Relaxed structures from a DFT study of interstitial Ni at the threading mixed (a+c) dislocation in GaN (P63mc)

They can include metastable forms and reference structures, such as a clean host or a free molecule. Learned potentials proposed many of the starting structures, and made any amorphous part.

The defect in the dipole's cell (Ga336N336Ni, charge -1, net moment 1 μB), relaxed in r2SCAN:
673
Lattice="19.2073 -19.3712 2.4399 18.9034 19.3712 -3.2153 0 0 10.3674" pbc="T T T"
N 21.72 9.213 -1.76
N 16.989 11.984 -1.817
N 23.352 11.992 -1.77
N 20.193 11.981 -1.72
N 15.585 14.82 -1.63
N 18.782 14.767 -1.581
N 21.955 14.76 -1.595
Ga 28.044 7.447 -1.504
Ga 13.696 10.157 -1.549
Ga 15.304 7.291 -1.375
Ga 26.456 10.161 -1.361
N 20.659 17.537 -1.376
N 17.488 17.57 -1.35
Ga 24.917 7.422 -1.198
Ga 16.908 10.115 -1.247
Ga 23.308 10.157 -1.163
Ga 15.378 12.934 -1.238
Ga 24.95 12.914 -1.165
Ga 26.623 4.713 -1.134
Ga 18.553 7.35 -1.131
Ga 21.761 7.388 -1.079
Ga 20.125 10.132 -1.124
Ga 18.597 12.897 -1.074
Ga 21.791 12.906 -1.055
Ga 20.334 4.614 -0.918
Ga 23.51 4.648 -0.947
Ga 17.203 15.694 -0.885
Ga 20.394 15.672 -0.88
Ga 28.6 2.077 -0.812
Ga 22.295 1.867 -0.656
Ga 25.455 1.913 -0.723
Ga 35.381 1.01 -0.562
Ga 32.221 1.263 -0.582
Ga 19.135 1.827 -0.638
Ga 19.107 18.452 -0.65
Ga 30.353 -0.542 -0.525
Ga 27.371 -0.817 -0.412
N 32.571 4.786 -0.356
N 7.085 4.633 -0.276
Ga 12.853 0.539 -0.127
Ga 34.176 3.792 -0.088
N 10.361 4.569 -0.11
N 8.858 7.376 -0.076
Ga 9.891 0.841 0.039
Ga 29.633 -3.635 0.133
Ga 3.587 0.921 0.083
Ga 6.746 0.912 0.057
N 10.515 10.164 0.06
N 12.123 7.31 0.217
N 31.499 -4.396 0.294
Ga 16.786 -3.797 0.308
Ga 5.451 3.694 0.276
Ga 8.662 3.663 0.337
N 29.558 4.795 0.272
N 13.734 4.4 0.414
Ga 7.209 6.461 0.449
N 27.983 7.469 0.436
N 13.731 10.158 0.427
Ga 11.934 3.574 0.562
Ga 10.431 6.409 0.636
N 15.335 7.279 0.599
N 26.41 10.183 0.583
Ga 31.342 -6.307 0.713
N 12.205 -4.774 0.73
Ga 31.193 4.072 0.729
N 24.895 7.418 0.748
N 16.925 10.124 0.72
N 15.384 12.964 0.731
Ga 15.397 -6.587 0.832
N 26.596 4.689 0.808
N 18.569 7.333 0.832
N 20.122 10.137 0.833
N 23.285 10.167 0.787
N 24.903 12.946 0.784
N 10.647 -7.439 0.891
N 17.125 4.505 0.924
Ga 29.609 6.601 0.89
N 21.762 7.377 0.875
Ga 12.083 9.197 0.857
N 18.584 12.919 0.886
N 21.761 12.929 0.898
N 20.358 4.584 1.041
N 23.519 4.626 1.003
Ga 13.679 6.289 1.022
Ga 13.845 -9.27 1.078
N 33.528 -1.649 1.139
N 28.645 2.001 1.14
Ga 28.022 9.271 1.068
Ga 13.7 12.04 1.08
N 17.144 15.73 1.07
N 20.344 15.708 1.074
N 7.559 -7.389 1.249
Ga 13.846 -4.06 1.186
N 25.481 1.879 1.234
Ga 15.281 9.174 1.203
Ga 12.279 -6.585 1.34
N 9.234 -4.669 1.278
Ga 33.145 -3.565 1.309
N 16.003 1.643 1.343
N 19.158 1.784 1.321
N 22.32 1.838 1.301
Ga 26.505 6.53 1.314
N 19.06 18.497 1.304
N 30.316 -0.558 1.407
N 35.376 1.035 1.396
N 32.24 1.33 1.359
Ga 28.199 3.83 1.4
Ga 16.954 6.402 1.408
Ga 18.513 9.203 1.425
Ga 24.883 9.248 1.351
Ga 16.937 11.987 1.406
Ga 10.695 -9.242 1.507
N 6.178 -4.61 1.518
N 27.346 -0.848 1.534
Ga 23.372 6.481 1.519
Ga 21.721 9.227 1.47
Ga 20.165 11.979 1.506
Ga 23.348 11.992 1.464
Ga 15.425 14.817 1.519
N 11.206 -1.988 1.568
N 21.062 -0.96 1.632
N 24.217 -0.92 1.579
Ga 15.588 3.519 1.573
Ga 20.19 6.453 1.551
Ga 18.718 14.748 1.634
Ga 21.919 14.747 1.633
N 8.07 -1.852 1.699
N 14.759 -1.365 1.698
N 17.891 -1.053 1.708
Ga 18.803 3.656 1.735
Ga 25.134 3.736 1.664
Ga 9.17 -6.506 1.791
N 4.916 -1.833 1.79
Ga 35.17 -0.854 1.844
N 12.832 0.568 1.802
Ga 21.992 3.701 1.755
N 34.146 3.867 1.845
Ga 20.619 17.516 1.848
Ga 10.837 -3.824 1.857
N 22.996 -3.709 1.892
N 26.175 -3.675 1.868
Ga 32.126 -0.605 1.941
Ga 27.14 1.033 1.94
Ga 17.443 17.539 1.874
N 19.852 -3.746 1.995
N 3.608 0.942 2.038
N 6.768 0.938 2.011
N 9.903 0.88 1.99
Ga 23.956 0.953 2.008
Ga 30.349 1.427 2.01
N 23.079 -14.725 2.136
N 24.801 -6.468 2.117
N 29.432 -3.585 2.093
Ga 17.66 0.836 2.09
Ga 20.794 0.914 2.054
N 19.915 -14.711 2.214
N 24.826 -11.977 2.244
N 23.262 -9.23 2.238
N 21.61 -6.489 2.161
N 28.04 -6.447 2.226
N 16.761 -3.88 2.244
Ga 7.779 -3.71 2.151
Ga 29.013 -1.681 2.234
Ga 14.653 0.58 2.244
Ga 33.853 2.01 2.165
N 5.472 3.714 2.233
N 21.632 -11.979 2.272
N 26.476 -9.218 2.283
Ga 4.652 -3.692 2.286
Ga 22.694 -1.838 2.337
Ga 25.853 -1.795 2.294
N 8.69 3.694 2.3
N 16.793 -14.649 2.411
N 18.477 -11.965 2.442
N 20.089 -9.247 2.351
N 18.466 -6.538 2.361
Ga 19.54 -1.881 2.416
Ga 12.88 -1.399 2.406
Ga 9.713 -1.004 2.395
N 7.222 6.47 2.408
Ga 16.385 -2.034 2.523
Ga 3.367 -0.923 2.527
Ga 6.535 -0.931 2.472
N 11.965 3.594 2.518
N 31.072 3.773 2.545
Ga 19.634 -18.442 2.574
N 16.935 -9.255 2.621
Ga 24.622 -4.59 2.594
Ga 27.819 -4.543 2.616
N 10.464 6.421 2.603
Ga 21.487 -15.681 2.748
N 31.341 -6.38 2.682
Ga 21.467 -4.623 2.654
Ga 11.567 1.701 2.718
Ga 5.222 1.848 2.732
Ga 8.393 1.816 2.736
N 15.336 -11.934 2.765
Ga 23.226 -7.375 2.809
Ga 26.427 -7.344 2.844
N 15.336 -6.559 2.771
Ga 18.376 -4.684 2.843
Ga 2.057 1.847 2.768
N 29.546 6.543 2.827
N 12.115 9.185 2.832
Ga 18.353 -15.661 2.871
Ga 23.224 -12.909 2.855
Ga 21.694 -10.153 2.929
Ga 24.868 -10.133 2.89
Ga 20.081 -7.411 2.936
Ga 7.1 4.604 2.947
Ga 32.678 4.688 2.89
Ga 20.067 -12.914 2.954
Ga 28.076 -10.132 3.008
N 13.786 -9.239 3.018
N 13.724 -3.776 3.004
N 13.74 6.295 3
N 27.972 9.243 3.008
N 13.707 12.073 3.047
Ga 18.551 -10.161 3.12
Ga 29.665 -7.315 3.081
Ga 10.364 4.529 3.103
Ga 8.838 7.356 3.144
Ga 16.942 -12.881 3.195
N 12.204 -11.894 3.21
Ga 16.965 -7.44 3.232
N 15.311 9.176 3.175
N 12.215 -6.527 3.279
Ga 15.313 -4.721 3.326
Ga 31.261 -4.49 3.272
N 33.059 -3.575 3.324
N 28.099 3.745 3.338
N 26.449 6.489 3.257
N 24.856 9.232 3.297
Ga 10.449 10.134 3.288
N 10.638 -9.207 3.448
N 16.98 6.383 3.374
Ga 12.082 7.297 3.428
N 18.528 9.202 3.386
N 21.716 9.217 3.423
N 16.956 12.012 3.371
N 23.349 11.994 3.413
Ga 15.413 -10.143 3.455
N 15.539 3.522 3.516
Ga 29.701 4.745 3.515
N 20.18 6.431 3.508
N 23.338 6.452 3.469
N 20.182 11.986 3.463
N 15.529 14.902 3.513
Ga 13.832 -12.802 3.61
N 25.063 3.69 3.61
Ga 13.765 4.422 3.647
Ga 13.677 10.175 3.641
N 18.777 14.772 3.591
N 21.952 14.761 3.586
Ga 13.839 -7.446 3.675
N 9.109 -6.464 3.734
N 18.763 3.625 3.693
N 21.94 3.661 3.709
Ga 28.044 7.447 3.68
N 10.738 -3.739 3.792
N 35.111 -0.825 3.79
Ga 15.298 7.299 3.81
Ga 26.455 10.161 3.822
N 20.662 17.54 3.804
N 17.501 17.591 3.832
Ga 12.266 -10.109 3.878
N 32.084 -0.602 3.879
N 27.058 0.997 3.898
N 30.279 1.328 3.947
Ga 16.894 10.132 3.936
Ga 15.343 13 3.939
Ga 12.353 -4.728 3.976
N 17.609 0.793 4.04
N 20.734 0.866 4.007
N 23.883 0.906 3.963
Ga 26.62 4.715 4.049
Ga 24.915 7.424 3.985
Ga 23.305 10.158 4.02
Ga 24.948 12.914 4.018
Ga 10.711 -7.418 4.136
N 7.71 -3.659 4.097
N 33.842 2.083 4.112
Ga 17.081 4.561 4.137
Ga 18.547 7.357 4.052
Ga 21.758 7.39 4.104
Ga 20.12 10.135 4.059
Ga 18.587 12.905 4.111
Ga 21.787 12.907 4.128
N 4.596 -3.651 4.236
N 28.888 -1.699 4.181
N 14.613 0.551 4.177
Ga 23.505 4.652 4.235
N 22.621 -1.889 4.291
N 25.768 -1.842 4.252
Ga 33.456 -1.777 4.343
N 12.823 -1.325 4.341
Ga 20.33 4.618 4.265
Ga 17.219 15.712 4.281
Ga 20.397 15.675 4.299
N 19.477 -1.937 4.37
N 9.653 -0.951 4.354
N 6.476 -0.883 4.428
Ga 28.588 2.081 4.367
N 19.648 -18.419 4.53
Ga 7.582 -7.389 4.49
Ga 9.261 -4.693 4.522
N 24.516 -4.638 4.55
N 16.377 -2.114 4.473
N 3.314 -0.88 4.481
Ga 19.128 1.83 4.545
Ga 22.284 1.872 4.528
Ga 25.436 1.925 4.456
Ga 19.122 18.461 4.537
N 21.384 -4.672 4.604
N 27.606 -4.625 4.552
Ga 35.341 0.97 4.609
Ga 32.201 1.239 4.596
Ga 15.979 1.721 4.565
N 21.499 -15.662 4.701
Ga 30.295 -0.54 4.674
N 11.503 1.785 4.675
N 2.009 1.889 4.721
N 5.179 1.89 4.687
N 8.353 1.865 4.692
N 18.351 -15.638 4.82
N 23.227 -12.899 4.809
N 24.86 -10.14 4.847
N 23.184 -7.402 4.763
N 26.395 -7.378 4.806
N 18.284 -4.745 4.787
Ga 6.165 -4.624 4.753
Ga 11.152 -2.073 4.802
Ga 24.173 -0.881 4.808
Ga 27.281 -0.773 4.764
N 32.575 4.785 4.826
N 20.054 -12.903 4.903
N 21.67 -10.158 4.88
N 20.024 -7.437 4.882
Ga 8.036 -1.884 4.926
Ga 14.728 -1.282 4.936
Ga 17.866 -0.99 4.93
Ga 21.029 -0.92 4.859
N 7.084 4.635 4.909
N 28.075 -10.159 4.972
N 29.617 -7.408 5.044
N 30.65 -4.646 5.05
Ga 29.043 -3.493 5.017
Ga 4.881 -1.853 5.018
N 16.91 -12.862 5.136
N 18.51 -10.165 5.065
Ga 22.936 -3.676 5.126
Ga 26.051 -3.638 5.12
Ga 12.85 0.54 5.057
Ga 34.17 3.775 5.093
N 10.361 4.572 5.074
N 8.858 7.383 5.112
N 16.89 -7.474 5.174
Ga 19.826 -3.708 5.23
Ga 9.888 0.841 5.223
Ga 6.742 0.912 5.241
Ga 18.109 -17.502 5.292
Ga 24.767 -6.442 5.341
N 15.188 -4.814 5.263
Ga 3.579 0.92 5.266
N 10.511 10.183 5.26
Ga 19.959 -14.755 5.449
Ga 23.109 -14.755 5.366
N 15.356 -10.16 5.396
Ga 21.602 -6.465 5.393
Ga 27.974 -6.396 5.445
N 12.125 7.318 5.401
N 13.766 -12.839 5.549
Ga 21.659 -11.994 5.506
Ga 24.833 -11.987 5.471
Ga 23.264 -9.223 5.469
Ga 26.456 -9.211 5.507
Ga 16.776 -3.797 5.493
Ga 5.449 3.694 5.46
Ga 8.661 3.664 5.521
N 29.56 4.8 5.452
Ga 20.113 -9.242 5.589
N 13.762 -7.482 5.614
Ga 18.484 -6.511 5.602
N 13.731 4.403 5.597
Ga 7.209 6.465 5.635
N 27.984 7.47 5.62
N 13.739 10.18 5.611
Ga 16.861 -14.709 5.652
Ga 18.526 -11.989 5.682
Ga 11.933 3.577 5.746
N 12.204 -10.137 5.817
Ga 31.161 -6.435 5.826
Ga 10.432 6.415 5.82
N 15.334 7.283 5.782
N 26.412 10.182 5.766
Ga 16.982 -9.268 5.863
N 12.202 -4.774 5.914
Ga 31.196 4.077 5.908
N 24.894 7.419 5.931
N 16.932 10.121 5.901
N 15.428 12.99 5.906
Ga 15.403 -11.972 6.007
Ga 15.393 -6.587 6.016
N 26.593 4.694 5.99
N 18.569 7.331 6.015
Ga 12.09 9.213 6.038
N 20.126 10.132 6.016
N 23.287 10.165 5.97
N 24.908 12.945 5.967
N 10.645 -7.439 6.075
N 17.124 4.506 6.107
Ga 29.611 6.603 6.073
N 21.762 7.376 6.058
N 18.606 12.918 6.071
N 21.771 12.927 6.081
N 20.356 4.584 6.225
N 23.515 4.629 6.186
Ga 13.679 6.293 6.205
N 17.282 15.746 6.239
Ga 13.844 -9.271 6.261
N 33.584 -1.564 6.303
N 28.643 2.017 6.319
Ga 28.023 9.272 6.251
Ga 13.708 12.088 6.259
N 20.394 15.712 6.254
N 7.557 -7.389 6.432
Ga 13.842 -4.06 6.372
N 25.467 1.896 6.414
Ga 15.282 9.18 6.385
Ga 12.274 -11.935 6.453
Ga 12.277 -6.585 6.523
N 9.233 -4.669 6.462
N 32.242 1.363 6.531
N 16.002 1.642 6.527
N 19.156 1.784 6.504
N 22.315 1.84 6.484
Ga 26.505 6.534 6.497
Ga 24.885 9.248 6.534
N 19.097 18.509 6.49
N 30.312 -0.517 6.596
N 35.391 1.079 6.564
Ga 28.199 3.843 6.581
Ga 16.953 6.403 6.591
Ga 18.517 9.199 6.608
Ga 16.957 11.978 6.58
Ga 23.355 11.988 6.647
Ga 10.695 -9.242 6.69
N 6.176 -4.61 6.7
N 27.297 -0.787 6.708
Ga 20.19 6.452 6.735
Ga 23.371 6.483 6.703
Ga 21.724 9.224 6.654
Ga 20.178 11.972 6.689
Ga 30.991 -3.818 6.79
N 11.206 -1.987 6.752
N 21.055 -0.96 6.816
N 24.202 -0.914 6.762
Ga 15.589 3.518 6.758
Ga 18.796 14.745 6.824
Ga 21.949 14.744 6.818
Ga 15.652 14.806 6.787
N 29.131 -3.377 6.945
Ga 33.352 -3.391 6.9
N 8.07 -1.851 6.882
N 14.757 -1.366 6.882
N 17.887 -1.053 6.892
Ga 18.802 3.656 6.919
Ga 21.99 3.702 6.939
Ga 25.129 3.746 6.85
Ga 9.169 -6.506 6.974
Ga 10.835 -3.824 7.041
N 4.917 -1.832 6.972
Ga 35.212 -0.792 7.027
N 12.831 0.569 6.987
N 34.147 3.879 7.028
Ga 20.643 17.517 7.035
N 22.982 -3.707 7.081
N 26.147 -3.66 7.082
Ga 32.136 -0.571 7.117
Ga 27.125 1.075 7.133
Ga 17.488 17.55 7.056
N 18.057 -17.456 7.243
N 19.846 -3.747 7.181
N 3.61 0.945 7.22
N 6.768 0.939 7.195
N 9.903 0.881 7.174
Ga 20.792 0.914 7.239
Ga 23.952 0.958 7.193
Ga 30.364 1.479 7.204
N 23.075 -14.726 7.32
N 21.607 -6.489 7.345
N 24.794 -6.462 7.299
Ga 7.779 -3.709 7.334
Ga 17.659 0.835 7.275
N 19.907 -14.72 7.398
N 24.827 -11.973 7.429
N 23.262 -9.23 7.424
N 28.041 -6.383 7.416
N 16.757 -3.881 7.429
Ga 28.954 -1.558 7.438
Ga 14.652 0.58 7.427
Ga 33.861 2.024 7.352
N 5.476 3.719 7.418
N 21.63 -11.982 7.456
N 20.088 -9.25 7.536
N 26.481 -9.204 7.469
N 18.464 -6.539 7.545
Ga 4.652 -3.691 7.467
Ga 22.689 -1.836 7.525
Ga 25.843 -1.778 7.486
N 8.691 3.698 7.483
N 16.786 -14.659 7.594
N 18.475 -11.97 7.626
Ga 19.537 -1.881 7.601
Ga 12.879 -1.398 7.59
Ga 9.713 -1.003 7.579
N 7.232 6.484 7.594
Ga 16.383 -2.034 7.708
Ga 3.371 -0.921 7.71
Ga 6.536 -0.93 7.656
N 11.965 3.596 7.703
N 31.068 3.775 7.724
Ga 19.618 -18.45 7.757
N 16.935 -9.257 7.805
N 31.331 -6.356 7.807
Ga 21.462 -4.624 7.842
Ga 24.617 -4.586 7.789
N 10.467 6.427 7.786
Ga 21.482 -15.684 7.931
N 15.338 -11.936 7.949
Ga 27.86 -4.481 7.856
Ga 11.566 1.702 7.902
Ga 8.393 1.819 7.919
Ga 5.224 1.851 7.915
Ga 23.224 -12.908 8.039
Ga 23.227 -7.374 7.993
Ga 26.438 -7.321 8.018
N 15.336 -6.56 7.955
Ga 18.373 -4.685 8.028
Ga 2.063 1.852 7.952
N 29.546 6.543 8.011
N 12.131 9.188 8.011
Ga 18.342 -15.676 8.052
Ga 20.064 -12.919 8.137
Ga 21.694 -10.155 8.113
Ga 24.872 -10.125 8.074
Ga 20.08 -7.413 8.119
Ga 7.104 4.613 8.131
Ga 32.676 4.688 8.075
Ga 28.08 -10.12 8.2
N 13.787 -9.24 8.201
N 13.724 -3.778 8.189
N 13.742 6.294 8.184
N 27.973 9.243 8.192
N 13.774 12.033 8.245
Ga 18.55 -10.165 8.304
Ga 29.698 -7.267 8.278
Ga 10.364 4.533 8.286
Ga 8.851 7.377 8.327
Ga 16.94 -12.889 8.378
N 12.207 -11.895 8.393
Ga 16.964 -7.442 8.416
N 26.45 6.488 8.441
N 15.328 9.16 8.358
N 12.216 -6.528 8.462
Ga 15.313 -4.723 8.51
N 28.1 3.744 8.52
N 24.858 9.231 8.481
Ga 10.499 10.19 8.461
Ga 15.414 -10.145 8.639
N 10.64 -9.208 8.631
N 16.986 6.377 8.558
Ga 12.084 7.3 8.609
N 18.539 9.191 8.569
N 15.541 3.52 8.701
Ga 29.7 4.746 8.701
N 20.184 6.426 8.692
N 23.341 6.449 8.653
Ga 13.834 -12.804 8.794
Ni 31.935 -4.675 8.76
N 33.487 -3.389 8.795
N 25.069 3.685 8.797
Ga 13.765 4.421 8.831
Ga 13.84 -7.447 8.858
N 9.111 -6.465 8.917
N 18.767 3.622 8.878
N 21.945 3.657 8.893
N 10.741 -3.74 8.975
N 35.205 -0.742 8.977
N 32.147 -0.556 9.049
Ga 12.268 -10.11 9.061
N 23.899 0.9 9.149
N 27.084 0.984 9.093
N 30.304 1.35 9.141
Ga 12.353 -4.73 9.16
N 17.615 0.791 9.225
N 20.744 0.863 9.193
Ga 10.713 -7.419 9.32
N 7.717 -3.659 9.279
N 33.863 2.105 9.303
Ga 17.084 4.557 9.321
N 4.614 -3.65 9.418
N 25.826 -1.839 9.44
N 28.994 -1.746 9.387
N 14.617 0.549 9.36
N 22.652 -1.888 9.479
N 12.826 -1.326 9.525
N 9.657 -0.951 9.538
N 19.492 -1.937 9.555
Ga 33.578 -1.655 9.562
N 6.483 -0.883 9.611
N 19.652 -18.41 9.713
Ga 7.586 -7.39 9.673
Ga 9.266 -4.694 9.706
N 24.627 -4.621 9.746
N 16.383 -2.114 9.658
N 3.331 -0.877 9.664
Ga 15.983 1.719 9.749
N 21.425 -4.664 9.792
N 27.96 -4.54 9.835
N 21.503 -15.656 9.884
N 23.209 -7.388 9.948
Ga 6.176 -4.626 9.937
N 11.505 1.784 9.859
N 2.022 1.895 9.905
N 5.185 1.891 9.87
N 8.356 1.865 9.875
N 18.356 -15.624 10
N 23.233 -12.891 9.993
N 24.876 -10.125 10.031
N 26.445 -7.345 9.983
N 18.301 -4.742 9.971
Ga 11.155 -2.074 9.986
Ga 21.048 -0.924 10.043
Ga 24.213 -0.889 9.993
N 20.059 -12.896 10.085
N 21.679 -10.151 10.063
N 20.036 -7.431 10.066
Ga 8.041 -1.884 10.11
Ga 14.733 -1.283 10.12
Ga 17.875 -0.992 10.114
N 18.515 -10.161 10.248
N 28.107 -10.12 10.164
Ga 4.893 -1.854 10.202
N 16.912 -12.857 10.319
N 29.746 -7.295 10.253
Ga 22.998 -3.677 10.306
Ga 26.22 -3.631 10.285
N 16.896 -7.471 10.358
N 15.196 -4.813 10.447
Ga 19.85 -3.708 10.413
Ga 18.121 -17.482 10.475
Ga 23.113 -14.75 10.55
Ga 24.801 -6.432 10.526
Ga 19.964 -14.747 10.632
N 15.357 -10.159 10.58
Ga 21.618 -6.461 10.576
Ga 28.044 -6.393 10.632
N 13.766 -12.838 10.734
Ga 21.664 -11.988 10.689
Ga 24.84 -11.977 10.654
Ga 23.274 -9.214 10.652
Ga 26.475 -9.191 10.69
Ga 16.864 -14.702 10.835
Ga 20.118 -9.238 10.772
N 13.765 -7.481 10.798
Ga 18.491 -6.51 10.785
Ga 18.529 -11.985 10.865
N 12.205 -10.136 11.001
Ga 16.984 -9.266 11.046
Ga 15.403 -11.971 11.191
Ga 12.274 -11.933 11.637
N 18.085 -17.428 12.429
